Relaxed point defects in Zn3Li4S5 (I-4m2)

Each is one defect in a periodic cell, named by the atoms that it adds and removes. Nearby atoms may have rearranged, and its site needn't be the most stable one. Unless it was free, the lattice is the bulk crystal's, which may come from another functional.

P in place of one S atom (Li108PS134Zn81, charge -1), relaxed in r2SCAN:
324
Lattice="11.7141 0 0 0 11.7141 0 5.8571 5.8571 40.9098" pbc="T T T"
Zn 3.884 0.022 0.006
Zn 7.812 0.019 0.001
Zn 11.702 0.079 0.04
Zn 11.704 3.848 0.04
Zn 3.886 3.9 0.004
Zn 7.811 3.899 0.002
Zn 3.888 7.819 0.011
Zn 7.804 7.825 0.009
Zn 11.703 7.823 0.013
S 3.91 1.964 1.318
S 7.794 1.956 1.316
P 11.714 1.964 1.303
S 3.897 5.863 1.307
S 7.812 5.868 1.303
S 11.715 5.879 1.288
S 3.897 9.77 1.309
S 7.813 9.776 1.31
S 11.714 9.764 1.287
Zn 1.881 1.959 2.57
Zn 5.853 1.962 2.597
Zn 9.828 1.96 2.568
Zn 1.933 5.856 2.607
Zn 5.856 5.864 2.599
Zn 9.781 5.858 2.605
Zn 1.931 9.784 2.608
Zn 5.857 9.776 2.6
Zn 9.783 9.78 2.604
S 1.976 3.925 3.939
S 5.861 3.917 3.924
S 9.755 3.926 3.943
S 1.963 7.819 3.918
S 5.861 7.82 3.918
S 9.766 7.819 3.922
S 1.975 11.71 3.945
S 5.867 11.72 3.924
S 9.749 11.707 3.941
Zn 3.914 3.917 5.217
Zn 7.819 3.919 5.217
Zn 11.727 3.912 5.198
Zn 3.912 7.819 5.214
Zn 7.818 7.818 5.213
Zn 11.726 7.818 5.211
Zn 3.916 11.72 5.215
Zn 7.818 11.719 5.22
Zn 11.721 11.721 5.197
S 3.917 1.96 6.542
S 7.815 1.963 6.542
S 11.724 1.96 6.531
S 3.92 5.871 6.544
S 7.814 5.872 6.547
S 11.723 5.867 6.537
S 3.92 9.767 6.544
S 7.813 9.764 6.545
S 11.723 9.767 6.539
Zn 1.959 1.956 7.821
Zn 5.866 1.958 7.83
Zn 9.774 1.956 7.821
Zn 1.961 5.863 7.825
Zn 5.868 5.866 7.836
Zn 9.774 5.862 7.828
Zn 1.962 9.764 7.826
Zn 5.867 9.764 7.836
Zn 9.772 9.766 7.828
S 1.957 3.908 9.15
S 1.959 11.718 9.15
S 5.865 3.909 9.157
S 9.77 3.908 9.151
S 1.959 7.813 9.157
S 5.867 7.814 9.163
S 9.768 7.813 9.155
S 5.863 11.719 9.157
S 9.769 11.719 9.152
Zn 3.909 3.907 10.431
Zn 7.819 3.906 10.432
Zn 11.721 3.906 10.429
Zn 3.911 7.811 10.435
Zn 7.819 7.812 10.437
Zn 11.72 7.811 10.433
Zn 3.909 11.715 10.432
Zn 7.817 11.715 10.431
Zn 11.722 11.715 10.429
S 3.908 1.954 11.823
S 7.814 1.954 11.823
S 11.718 1.954 11.822
S 3.907 5.858 11.826
S 7.815 5.858 11.826
S 11.718 5.858 11.824
S 3.906 9.764 11.826
S 7.815 9.765 11.828
S 11.719 9.764 11.824
Li 1.955 1.953 13.16
Li 5.86 1.952 13.16
Li 9.765 1.952 13.161
Li 1.954 5.856 13.163
Li 5.86 5.857 13.16
Li 9.766 5.856 13.163
Li 1.954 9.763 13.163
Li 5.859 9.762 13.161
Li 9.766 9.763 13.163
Li 3.906 3.905 13.304
Li 7.812 3.905 13.304
Li 11.716 3.904 13.303
Li 3.906 7.81 13.305
Li 7.812 7.81 13.305
Li 11.716 7.81 13.304
Li 3.906 11.715 13.304
Li 7.812 11.715 13.304
Li 11.716 11.715 13.303
S 5.858 3.904 14.692
S 9.763 3.904 14.693
S 13.667 3.904 14.693
S 5.858 7.809 14.692
S 9.764 7.809 14.693
S 13.667 7.809 14.693
S 5.858 11.714 14.692
S 9.764 11.714 14.693
S 13.667 11.715 14.693
Li 3.905 3.904 16.136
Li 7.81 3.904 16.136
Li 11.715 3.904 16.136
Li 5.857 5.856 16.111
Li 9.762 5.856 16.112
Li 13.666 5.856 16.112
Li 3.905 7.809 16.136
Li 7.81 7.809 16.136
Li 11.715 7.809 16.136
Li 5.857 9.762 16.111
Li 9.762 9.762 16.112
Li 13.666 9.762 16.112
Li 3.905 11.714 16.136
Li 7.81 11.714 16.136
Li 11.715 11.714 16.136
Li 5.857 13.666 16.111
Li 9.762 13.666 16.112
Li 13.666 13.666 16.112
S 3.905 5.856 17.575
S 7.809 5.856 17.575
S 11.714 5.856 17.576
S 3.905 9.761 17.575
S 7.809 9.761 17.575
S 11.714 9.761 17.576
S 3.905 13.666 17.575
S 7.809 13.666 17.575
S 11.714 13.666 17.576
Li 3.905 3.904 19.013
Li 7.81 3.904 19.013
Li 11.714 3.904 19.014
Li 5.857 5.857 19.008
Li 9.762 5.857 19.009
Li 13.667 5.857 19.009
Li 3.905 7.809 19.013
Li 7.81 7.809 19.013
Li 11.714 7.809 19.014
Li 5.857 9.762 19.009
Li 9.762 9.762 19.009
Li 13.667 9.762 19.009
Li 3.905 11.714 19.013
Li 7.81 11.714 19.013
Li 11.714 11.714 19.014
Li 5.857 13.666 19.009
Li 9.762 13.666 19.009
Li 13.667 13.666 19.009
S 5.858 3.905 20.457
S 9.762 3.905 20.457
S 13.667 3.905 20.457
S 5.858 7.81 20.457
S 9.762 7.81 20.457
S 13.667 7.81 20.457
S 5.858 11.714 20.457
S 9.762 11.714 20.457
S 13.667 11.714 20.457
Li 3.905 3.905 21.9
Li 7.81 3.905 21.9
Li 11.715 3.905 21.9
Li 5.858 5.857 21.895
Li 9.763 5.858 21.895
Li 13.668 5.857 21.895
Li 3.905 7.81 21.9
Li 7.81 7.81 21.9
Li 11.715 7.81 21.9
Li 5.858 9.762 21.895
Li 9.763 9.762 21.895
Li 13.668 9.762 21.895
Li 3.905 11.715 21.9
Li 7.81 11.715 21.9
Li 11.715 11.715 21.9
Li 5.858 13.667 21.895
Li 9.763 13.667 21.895
Li 13.668 13.667 21.895
S 3.906 5.858 23.338
S 7.811 5.858 23.338
S 11.716 5.858 23.338
S 3.906 9.763 23.338
S 7.811 9.763 23.338
S 11.716 9.763 23.338
S 3.906 13.667 23.338
S 7.811 13.667 23.338
S 11.716 13.667 23.338
Li 3.906 3.905 24.796
Li 7.811 3.905 24.797
Li 11.716 3.905 24.797
Li 5.858 5.857 24.772
Li 9.763 5.857 24.772
Li 13.668 5.857 24.772
Li 3.906 7.81 24.796
Li 7.811 7.81 24.796
Li 11.716 7.81 24.796
Li 5.858 9.762 24.772
Li 9.763 9.762 24.772
Li 13.668 9.762 24.772
Li 3.906 11.715 24.797
Li 7.811 11.715 24.797
Li 11.716 11.715 24.797
Li 5.858 13.667 24.772
Li 9.763 13.667 24.773
Li 13.668 13.667 24.773
S 5.858 3.904 26.22
S 9.763 3.904 26.22
S 13.668 3.904 26.22
S 5.858 7.809 26.219
S 9.763 7.809 26.219
S 13.668 7.809 26.219
S 5.858 11.714 26.22
S 9.763 11.714 26.22
S 13.668 11.714 26.22
Li 5.857 5.856 27.603
Li 9.762 5.856 27.603
Li 13.667 5.856 27.603
Li 5.857 9.761 27.603
Li 9.762 9.761 27.603
Li 13.667 9.761 27.603
Li 5.857 13.666 27.604
Li 9.762 13.666 27.604
Li 13.667 13.666 27.604
Li 7.81 7.807 27.745
Li 11.715 7.807 27.745
Li 15.62 7.807 27.745
Li 7.81 11.712 27.746
Li 11.715 11.712 27.747
Li 15.62 11.712 27.747
Li 7.81 15.617 27.746
Li 11.715 15.617 27.747
Li 15.62 15.617 27.747
S 7.808 5.855 29.086
S 11.713 5.855 29.087
S 15.618 5.855 29.087
S 7.808 9.758 29.086
S 11.713 9.758 29.087
S 15.619 9.758 29.087
S 7.808 13.663 29.087
S 11.712 13.664 29.088
S 15.618 13.664 29.088
Zn 5.856 5.851 30.476
Zn 9.76 5.852 30.474
Zn 13.666 5.852 30.475
Zn 5.856 9.755 30.476
Zn 9.76 9.752 30.474
Zn 13.666 9.755 30.474
Zn 5.857 13.66 30.477
Zn 9.76 13.66 30.477
Zn 13.665 13.659 30.476
S 5.852 7.803 31.76
S 9.758 7.802 31.759
S 13.664 7.804 31.756
S 5.853 11.707 31.759
S 9.757 11.704 31.755
S 13.664 11.705 31.757
S 5.853 15.613 31.759
S 9.757 15.616 31.756
S 13.665 15.613 31.755
Zn 7.805 7.8 33.083
Zn 11.711 7.8 33.079
Zn 15.614 7.8 33.084
Zn 7.805 11.703 33.082
Zn 11.709 11.7 33.077
Zn 15.614 11.702 33.083
Zn 7.805 15.61 33.082
Zn 11.71 15.611 33.078
Zn 15.614 15.611 33.084
S 7.802 5.848 34.373
S 11.704 5.849 34.369
S 15.612 5.849 34.376
S 7.8 9.752 34.373
S 11.706 9.751 34.37
S 15.611 9.752 34.376
S 7.799 13.657 34.371
S 11.706 13.656 34.36
S 15.611 13.656 34.369
Zn 9.754 5.848 35.701
Zn 13.656 5.85 35.698
Zn 5.85 5.851 35.703
Zn 5.849 9.751 35.703
Zn 9.754 9.754 35.697
Zn 13.657 9.751 35.698
Zn 5.847 13.657 35.695
Zn 9.756 13.656 35.686
Zn 13.655 13.655 35.687
S 5.849 7.803 36.989
S 9.758 7.804 36.982
S 13.656 7.803 36.983
S 5.848 11.712 36.977
S 9.758 11.714 36.978
S 13.652 11.712 36.975
S 5.849 15.609 36.976
S 9.756 15.604 36.978
S 13.653 15.606 36.975
Zn 7.802 7.808 38.324
Zn 11.706 7.808 38.313
Zn 15.611 7.808 38.322
Zn 7.802 11.715 38.305
Zn 11.704 11.71 38.311
Zn 15.605 11.718 38.301
Zn 7.801 15.618 38.304
Zn 11.705 15.621 38.31
Zn 15.607 15.619 38.302
S 7.811 5.84 39.58
S 15.597 5.841 39.578
S 11.705 5.855 39.603
S 7.815 9.779 39.58
S 11.704 9.764 39.601
S 15.597 9.779 39.574
S 7.802 13.669 39.595
S 11.703 13.667 39.603
S 15.607 13.669 39.595

P in place of one S atom (Li108PS134Zn81, charge +1), loosely relaxed in r2SCAN:
324
Lattice="11.7141 0 0 0 11.7141 0 5.8571 5.8571 40.9098" pbc="T T T"
Zn 3.921 7.777 0.021
Zn 7.788 7.828 -0.001
Zn 3.956 11.649 0.003
Zn 3.896 3.778 0.127
Zn 11.207 4.113 0.215
P 0.58 2.202 0.789
S 7.828 1.969 1.262
S 3.877 5.814 1.305
S 7.775 5.878 1.312
S 3.928 9.719 1.328
S 7.814 9.77 1.314
S 11.722 9.854 1.285
S 4.078 1.84 1.378
S 11.658 6.01 1.363
Zn 2.068 1.991 2.581
Zn 1.943 5.872 2.645
Zn 5.827 5.863 2.64
Zn 1.959 9.788 2.614
Zn 5.872 9.76 2.646
Zn 9.778 9.797 2.593
Zn 5.949 1.927 2.699
Zn 9.697 5.956 2.656
Zn 9.417 2.014 2.866
S 1.992 3.923 3.928
S 5.89 3.91 3.941
S 9.797 3.967 3.934
S 1.962 7.837 3.916
S 5.863 7.809 3.934
S 9.754 7.882 3.947
S 1.98 11.754 3.899
S 9.808 11.759 3.914
S 5.909 11.693 3.965
Zn 3.91 7.823 5.247
Zn 11.734 7.832 5.238
Zn 3.922 11.73 5.241
Zn 3.928 3.92 5.262
Zn 7.82 3.948 5.279
Zn 11.78 3.917 5.261
Zn 7.807 7.83 5.262
Zn 7.841 11.708 5.284
Zn 11.783 11.748 5.251
S 3.923 1.962 6.535
S 7.837 1.972 6.532
S 11.732 1.973 6.539
S 3.925 5.875 6.538
S 11.729 5.878 6.527
S 3.921 9.778 6.529
S 11.73 9.788 6.524
S 7.829 5.884 6.553
S 7.833 9.772 6.557
Zn 1.97 9.773 7.85
Zn 1.975 1.965 7.86
Zn 5.873 1.964 7.856
Zn 9.782 1.965 7.868
Zn 1.97 5.87 7.852
Zn 5.87 5.871 7.867
Zn 9.786 5.87 7.865
Zn 5.868 9.772 7.862
Zn 9.791 9.771 7.869
S 1.965 3.919 9.142
S 5.872 3.914 9.145
S 9.778 3.917 9.147
S 1.963 7.821 9.141
S 5.871 7.822 9.149
S 9.782 7.819 9.149
S 1.965 11.724 9.143
S 5.872 11.727 9.143
S 9.778 11.726 9.148
Zn 3.917 3.912 10.45
Zn 7.823 3.913 10.451
Zn 11.729 3.912 10.453
Zn 3.915 7.817 10.45
Zn 7.824 7.817 10.452
Zn 11.73 7.816 10.455
Zn 3.917 11.721 10.45
Zn 7.822 11.719 10.452
Zn 11.729 11.722 10.454
S 3.912 1.96 11.808
S 7.818 1.96 11.808
S 11.724 1.961 11.811
S 3.912 5.865 11.808
S 7.818 5.865 11.809
S 11.725 5.864 11.811
S 3.912 9.77 11.809
S 7.819 9.769 11.81
S 11.725 9.77 11.811
Li 1.96 1.958 13.175
Li 5.864 1.958 13.171
Li 9.769 1.958 13.172
Li 1.96 5.862 13.175
Li 5.863 5.863 13.171
Li 9.769 5.862 13.172
Li 1.96 9.768 13.175
Li 5.864 9.767 13.172
Li 9.77 9.767 13.173
Li 3.909 3.911 13.322
Li 7.815 3.91 13.322
Li 11.72 3.911 13.324
Li 3.91 7.815 13.322
Li 7.815 7.815 13.323
Li 11.72 7.815 13.324
Li 3.909 11.72 13.323
Li 7.815 11.72 13.323
Li 11.72 11.72 13.324
S 5.861 3.909 14.68
S 9.766 3.909 14.681
S 13.671 3.909 14.683
S 5.861 7.814 14.681
S 9.766 7.813 14.681
S 13.671 7.813 14.682
S 5.861 11.719 14.681
S 9.766 11.719 14.681
S 13.671 11.719 14.683
Li 3.908 3.908 16.146
Li 7.812 3.907 16.145
Li 11.716 3.907 16.146
Li 5.859 5.86 16.119
Li 9.763 5.86 16.12
Li 13.668 5.86 16.121
Li 3.908 7.812 16.146
Li 7.812 7.812 16.145
Li 11.717 7.812 16.146
Li 5.859 9.765 16.119
Li 9.764 9.765 16.12
Li 13.668 9.765 16.121
Li 3.908 11.717 16.146
Li 7.812 11.717 16.146
Li 11.717 11.717 16.146
Li 5.859 13.67 16.119
Li 9.763 13.67 16.12
Li 13.668 13.67 16.121
S 3.906 5.859 17.569
S 7.81 5.859 17.569
S 11.715 5.859 17.569
S 3.906 9.764 17.569
S 7.81 9.764 17.569
S 11.715 9.764 17.569
S 3.906 13.669 17.569
S 7.81 13.669 17.569
S 11.715 13.669 17.569
Li 3.905 3.906 19.017
Li 7.81 3.906 19.017
Li 11.715 3.906 19.017
Li 5.858 5.858 19.011
Li 9.762 5.858 19.011
Li 13.667 5.858 19.012
Li 3.905 7.811 19.017
Li 7.81 7.811 19.016
Li 11.715 7.811 19.017
Li 5.858 9.763 19.011
Li 9.762 9.763 19.012
Li 13.667 9.763 19.012
Li 3.905 11.716 19.017
Li 7.81 11.716 19.016
Li 11.715 11.716 19.017
Li 5.858 13.668 19.012
Li 9.762 13.668 19.012
Li 13.667 13.668 19.012
S 5.858 3.906 20.455
S 9.762 3.906 20.455
S 13.667 3.906 20.455
S 5.857 7.811 20.455
S 9.762 7.811 20.455
S 13.667 7.811 20.455
S 5.858 11.716 20.455
S 9.762 11.716 20.455
S 13.667 11.716 20.455
Li 3.905 3.906 21.897
Li 7.81 3.905 21.897
Li 11.714 3.906 21.897
Li 5.857 5.858 21.892
Li 9.762 5.858 21.892
Li 13.667 5.858 21.892
Li 3.905 7.811 21.897
Li 7.81 7.811 21.897
Li 11.714 7.811 21.897
Li 5.857 9.763 21.892
Li 9.762 9.763 21.892
Li 13.667 9.763 21.892
Li 3.905 11.716 21.897
Li 7.81 11.716 21.897
Li 11.714 11.716 21.897
Li 5.857 13.668 21.892
Li 9.762 13.668 21.893
Li 13.667 13.668 21.893
S 3.905 5.858 23.34
S 7.809 5.858 23.34
S 11.714 5.858 23.34
S 3.904 9.763 23.34
S 7.809 9.763 23.34
S 11.714 9.763 23.34
S 3.905 13.668 23.341
S 7.809 13.668 23.341
S 11.714 13.668 23.341
Li 3.903 3.905 24.789
Li 7.808 3.905 24.789
Li 11.713 3.905 24.789
Li 5.856 5.857 24.762
Li 9.761 5.857 24.762
Li 13.666 5.857 24.763
Li 3.903 7.81 24.787
Li 7.808 7.81 24.787
Li 11.713 7.81 24.787
Li 5.856 9.762 24.762
Li 9.761 9.762 24.762
Li 13.666 9.762 24.763
Li 3.903 11.715 24.789
Li 7.808 11.715 24.789
Li 11.713 11.715 24.789
Li 5.856 13.667 24.763
Li 9.761 13.667 24.764
Li 13.666 13.667 24.763
S 5.855 3.904 26.229
S 9.76 3.904 26.229
S 13.664 3.903 26.229
S 5.855 7.808 26.226
S 9.76 7.808 26.227
S 13.664 7.808 26.227
S 5.855 11.714 26.228
S 9.76 11.713 26.229
S 13.664 11.713 26.229
Li 5.853 5.856 27.585
Li 9.758 5.856 27.585
Li 13.662 5.855 27.586
Li 5.853 9.759 27.583
Li 9.758 9.759 27.584
Li 13.663 9.759 27.584
Li 5.853 13.665 27.587
Li 9.758 13.665 27.587
Li 13.663 13.665 27.587
Li 7.806 7.806 27.733
Li 11.71 7.806 27.733
Li 15.616 7.805 27.732
Li 7.806 11.711 27.736
Li 11.711 11.711 27.737
Li 15.616 11.711 27.737
Li 7.806 15.616 27.737
Li 11.711 15.616 27.737
Li 15.615 15.616 27.737
S 7.803 5.853 29.099
S 11.708 5.853 29.1
S 15.613 5.853 29.1
S 7.803 9.755 29.097
S 11.707 9.755 29.098
S 15.614 9.755 29.097
S 7.803 13.662 29.102
S 11.708 13.662 29.103
S 15.613 13.662 29.103
Zn 5.851 5.847 30.457
Zn 9.756 5.847 30.456
Zn 13.661 5.85 30.457
Zn 5.852 9.749 30.454
Zn 9.754 9.748 30.453
Zn 13.661 9.748 30.453
Zn 5.851 13.656 30.459
Zn 9.755 13.657 30.458
Zn 13.661 13.655 30.46
S 5.842 7.799 31.765
S 9.753 7.798 31.764
S 13.658 7.801 31.766
S 5.843 11.7 31.761
S 9.751 11.699 31.757
S 13.66 11.695 31.758
S 5.85 15.609 31.767
S 9.751 15.61 31.764
S 13.661 15.612 31.759
Zn 7.797 7.79 33.042
Zn 7.798 11.696 33.035
Zn 11.705 11.688 33.034
Zn 15.607 11.692 33.045
Zn 11.708 15.615 33.04
Zn 15.61 15.612 33.047
Zn 11.705 7.795 33.051
Zn 15.607 7.794 33.058
Zn 7.802 15.606 33.053
S 11.711 13.646 34.339
S 7.795 5.846 34.377
S 11.698 5.848 34.374
S 15.611 5.844 34.38
S 7.784 9.747 34.366
S 11.692 9.748 34.378
S 15.603 9.747 34.383
S 7.787 13.64 34.371
S 15.591 13.65 34.352
Zn 9.728 9.716 35.643
Zn 9.773 13.639 35.602
Zn 5.813 13.67 35.62
Zn 13.646 13.66 35.643
Zn 5.846 5.842 35.671
Zn 9.748 5.84 35.664
Zn 13.653 5.848 35.659
Zn 5.846 9.707 35.654
Zn 13.648 9.746 35.667
S 9.778 15.565 36.937
S 5.852 7.791 37.011
S 9.724 7.799 37.005
S 13.65 7.802 36.984
S 5.799 11.691 36.968
S 9.727 11.682 36.981
S 13.608 11.718 36.964
S 5.85 15.586 36.97
S 13.658 15.605 36.964
Zn 7.754 12.074 38.017
Zn 7.832 15.528 38.213
Zn 7.795 7.623 38.312
Zn 11.699 7.784 38.281
Zn 15.6 7.795 38.289
Zn 11.687 11.714 38.305
Zn 15.544 11.779 38.263
Zn 11.71 15.602 38.263
Zn 15.603 15.636 38.26
S 7.903 5.671 39.549
S 15.454 9.816 39.537
S 11.744 5.831 39.584
S 15.639 5.853 39.586
S 11.599 9.749 39.593
S 7.79 13.641 39.635
S 11.698 13.661 39.598
S 15.587 13.695 39.588
S 7.58 9.16 40.123
Zn 5.942 5.931 40.825
Zn 13.541 9.813 40.887
Zn 17.509 13.765 40.906
Zn 13.695 17.54 40.883

P in place of one S atom (Li108PS134Zn81, atomic moments summing to 0.6 μB), relaxed in r2SCAN:
324
Lattice="11.7141 0 0 0 11.7141 0 5.8571 5.8571 40.9098" pbc="T T T"
Zn 3.89 7.825 0.002
Zn 7.794 7.823 0.001
Zn 11.692 3.953 0.084
Zn 11.696 11.681 0.079
S 3.946 1.961 1.289
S 7.752 1.961 1.283
P 11.718 1.954 1.306
S 3.9 5.87 1.305
S 7.799 5.869 1.304
S 11.708 5.914 1.328
S 11.708 9.723 1.322
S 3.9 9.776 1.306
S 7.804 9.776 1.302
Zn 1.989 1.964 2.536
Zn 9.712 1.966 2.532
Zn 5.849 1.964 2.626
Zn 1.955 5.866 2.622
Zn 5.851 5.872 2.609
Zn 9.748 5.87 2.617
Zn 1.954 9.775 2.616
Zn 5.854 9.771 2.606
Zn 9.752 9.772 2.614
S 1.965 3.902 3.91
S 5.866 3.921 3.916
S 9.765 3.905 3.906
S 1.966 7.822 3.921
S 5.862 7.821 3.917
S 9.764 7.821 3.921
S 1.966 11.735 3.908
S 5.865 11.719 3.914
S 9.765 11.737 3.904
Zn 3.917 3.915 5.216
Zn 7.818 3.918 5.218
Zn 11.726 3.912 5.209
Zn 3.919 7.82 5.22
Zn 7.815 7.82 5.218
Zn 11.726 7.82 5.216
Zn 3.917 11.726 5.215
Zn 7.815 11.725 5.218
Zn 11.727 11.726 5.208
S 3.914 1.963 6.519
S 7.822 1.964 6.517
S 11.725 1.962 6.517
S 3.92 5.868 6.519
S 7.818 5.87 6.522
S 11.724 5.866 6.519
S 3.918 9.775 6.517
S 7.818 9.772 6.521
S 11.725 9.775 6.518
Zn 1.963 1.96 7.826
Zn 5.869 1.96 7.825
Zn 9.773 1.96 7.827
Zn 1.966 5.864 7.824
Zn 5.869 5.863 7.828
Zn 9.771 5.864 7.827
Zn 1.967 9.769 7.824
Zn 5.867 9.772 7.827
Zn 9.772 9.77 7.827
S 1.96 3.912 9.135
S 5.868 3.911 9.134
S 9.771 3.912 9.136
S 1.961 7.817 9.134
S 5.872 7.818 9.128
S 9.767 7.817 9.133
S 1.961 11.72 9.134
S 5.867 11.722 9.134
S 9.771 11.721 9.137
Zn 3.914 3.908 10.431
Zn 7.818 3.909 10.433
Zn 11.722 3.908 10.434
Zn 3.917 7.813 10.429
Zn 7.818 7.813 10.433
Zn 11.72 7.813 10.432
Zn 3.914 11.719 10.432
Zn 7.818 11.718 10.433
Zn 11.723 11.718 10.434
S 3.912 1.957 11.809
S 7.818 1.958 11.809
S 11.721 1.957 11.811
S 3.911 5.862 11.808
S 7.817 5.862 11.809
S 11.721 5.862 11.81
S 3.911 9.766 11.807
S 7.818 9.767 11.808
S 11.722 9.766 11.809
Li 1.959 1.957 13.161
Li 5.864 1.957 13.16
Li 9.768 1.957 13.162
Li 1.959 5.862 13.161
Li 5.863 5.862 13.159
Li 9.768 5.862 13.161
Li 1.959 9.766 13.161
Li 5.864 9.766 13.159
Li 9.769 9.766 13.161
Li 3.91 3.909 13.307
Li 7.815 3.909 13.307
Li 11.72 3.909 13.308
Li 3.91 7.814 13.306
Li 7.815 7.814 13.307
Li 11.72 7.814 13.307
Li 3.91 11.719 13.307
Li 7.815 11.719 13.307
Li 11.72 11.719 13.308
S 5.862 3.909 14.68
S 9.766 3.909 14.681
S 13.671 3.909 14.681
S 5.862 7.814 14.68
S 9.767 7.814 14.681
S 13.672 7.813 14.681
S 5.862 11.718 14.68
S 9.767 11.718 14.681
S 13.672 11.718 14.681
Li 3.909 3.908 16.136
Li 7.813 3.908 16.136
Li 11.718 3.908 16.137
Li 5.86 5.861 16.111
Li 9.765 5.861 16.112
Li 13.67 5.861 16.112
Li 3.909 7.813 16.136
Li 7.813 7.813 16.136
Li 11.718 7.813 16.137
Li 5.86 9.765 16.111
Li 9.765 9.766 16.112
Li 13.67 9.765 16.112
Li 3.909 11.717 16.137
Li 7.813 11.718 16.137
Li 11.718 11.718 16.137
Li 5.86 13.67 16.111
Li 9.765 13.67 16.112
Li 13.67 13.67 16.112
S 3.907 5.86 17.568
S 7.812 5.86 17.568
S 11.716 5.86 17.569
S 3.907 9.764 17.568
S 7.812 9.765 17.568
S 11.716 9.764 17.569
S 3.907 13.669 17.568
S 7.812 13.669 17.568
S 11.716 13.669 17.569
Li 3.907 3.907 19.013
Li 7.811 3.907 19.013
Li 11.716 3.907 19.014
Li 5.859 5.86 19.008
Li 9.764 5.86 19.008
Li 13.668 5.859 19.008
Li 3.907 7.812 19.014
Li 7.811 7.812 19.013
Li 11.716 7.812 19.013
Li 5.859 9.764 19.009
Li 9.764 9.764 19.009
Li 13.669 9.764 19.009
Li 3.907 11.717 19.014
Li 7.811 11.717 19.014
Li 11.716 11.717 19.014
Li 5.859 13.669 19.009
Li 9.764 13.669 19.009
Li 13.669 13.669 19.009
S 5.859 3.907 20.454
S 9.763 3.907 20.454
S 13.668 3.907 20.454
S 5.859 7.812 20.454
S 9.763 7.812 20.454
S 13.668 7.812 20.454
S 5.859 11.716 20.454
S 9.763 11.716 20.454
S 13.668 11.716 20.454
Li 3.906 3.906 21.9
Li 7.811 3.906 21.9
Li 11.715 3.906 21.9
Li 5.858 5.859 21.895
Li 9.763 5.859 21.895
Li 13.667 5.859 21.895
Li 3.906 7.811 21.9
Li 7.811 7.811 21.9
Li 11.715 7.811 21.9
Li 5.858 9.763 21.895
Li 9.763 9.764 21.895
Li 13.667 9.763 21.895
Li 3.906 11.716 21.9
Li 7.811 11.716 21.9
Li 11.715 11.716 21.9
Li 5.858 13.668 21.895
Li 9.763 13.668 21.895
Li 13.667 13.668 21.895
S 3.905 5.858 23.34
S 7.81 5.858 23.34
S 11.715 5.858 23.34
S 3.905 9.763 23.34
S 7.81 9.763 23.34
S 11.715 9.763 23.34
S 3.905 13.668 23.34
S 7.81 13.668 23.34
S 11.715 13.668 23.34
Li 3.904 3.905 24.797
Li 7.809 3.905 24.797
Li 11.714 3.905 24.797
Li 5.857 5.857 24.772
Li 9.762 5.857 24.772
Li 13.666 5.857 24.772
Li 3.904 7.81 24.797
Li 7.809 7.81 24.797
Li 11.714 7.81 24.797
Li 5.857 9.762 24.772
Li 9.762 9.762 24.772
Li 13.666 9.761 24.772
Li 3.904 11.715 24.797
Li 7.809 11.715 24.797
Li 11.714 11.715 24.797
Li 5.857 13.666 24.772
Li 9.762 13.666 24.772
Li 13.666 13.666 24.772
S 5.855 3.903 26.228
S 9.761 3.903 26.228
S 13.665 3.904 26.228
S 5.856 7.808 26.228
S 9.761 7.808 26.228
S 13.665 7.808 26.228
S 5.856 11.713 26.228
S 9.761 11.713 26.228
S 13.665 11.713 26.228
Li 5.854 5.855 27.602
Li 9.759 5.855 27.602
Li 13.663 5.855 27.603
Li 5.854 9.759 27.601
Li 9.759 9.76 27.602
Li 13.663 9.76 27.603
Li 5.854 13.664 27.602
Li 9.759 13.664 27.602
Li 13.663 13.664 27.603
Li 7.807 7.806 27.748
Li 11.712 7.806 27.749
Li 15.616 7.806 27.748
Li 7.807 11.711 27.748
Li 11.712 11.71 27.748
Li 15.616 11.71 27.748
Li 7.807 15.615 27.748
Li 11.712 15.615 27.749
Li 15.616 15.615 27.748
S 7.805 5.852 29.1
S 11.71 5.852 29.101
S 15.614 5.853 29.101
S 7.805 9.757 29.099
S 11.709 9.757 29.101
S 15.615 9.757 29.101
S 7.806 13.662 29.1
S 11.709 13.661 29.101
S 15.615 13.661 29.101
Zn 5.854 5.85 30.476
Zn 13.662 5.849 30.478
Zn 9.758 5.85 30.476
Zn 5.854 9.752 30.476
Zn 9.758 9.751 30.475
Zn 13.662 9.753 30.477
Zn 5.855 13.659 30.477
Zn 9.758 13.659 30.477
Zn 13.662 13.659 30.477
S 5.848 7.801 31.774
S 9.756 7.801 31.773
S 13.658 7.801 31.776
S 5.848 11.705 31.774
S 9.758 11.703 31.771
S 13.657 11.706 31.776
S 5.85 15.611 31.776
S 9.756 15.612 31.774
S 13.657 15.61 31.779
Zn 7.803 7.796 33.078
Zn 11.706 7.796 33.082
Zn 15.61 7.794 33.083
Zn 7.804 11.701 33.078
Zn 11.706 11.7 33.083
Zn 15.609 11.703 33.083
Zn 7.803 15.61 33.082
Zn 11.706 15.611 33.085
Zn 15.611 15.609 33.083
S 7.796 5.849 34.389
S 11.703 5.849 34.393
S 15.605 5.844 34.392
S 7.796 9.748 34.387
S 11.706 9.747 34.389
S 15.603 9.749 34.386
S 7.795 13.654 34.389
S 11.705 13.655 34.389
S 15.603 13.657 34.389
Zn 5.844 5.846 35.695
Zn 9.749 5.843 35.69
Zn 13.656 5.847 35.694
Zn 5.841 9.748 35.693
Zn 9.751 9.75 35.689
Zn 13.656 9.746 35.694
Zn 5.841 13.658 35.693
Zn 9.75 13.659 35.689
Zn 13.655 13.656 35.694
S 5.841 7.8 36.998
S 9.748 7.797 36.991
S 13.654 7.799 37
S 5.841 11.707 36.997
S 9.744 11.709 36.996
S 13.657 11.704 36.992
S 5.84 15.609 36.997
S 9.747 15.61 37
S 13.657 15.611 36.993
Zn 7.793 7.798 38.306
Zn 11.701 7.806 38.302
Zn 15.608 7.797 38.312
Zn 7.791 11.703 38.309
Zn 11.704 11.716 38.298
Zn 15.605 11.705 38.306
Zn 7.791 15.62 38.303
Zn 11.706 15.612 38.298
Zn 15.606 15.616 38.303
S 11.699 5.849 39.595
S 15.616 5.846 39.615
S 7.781 5.851 39.618
S 7.778 9.75 39.624
S 11.703 9.766 39.599
S 15.615 9.755 39.613
S 7.797 13.666 39.597
S 11.701 13.667 39.605
S 15.599 13.665 39.597
Zn 9.746 5.867 40.899
Zn 13.651 5.863 40.893
Zn 9.749 9.774 40.905
Zn 13.653 9.778 40.9
Zn 17.553 13.677 40.889
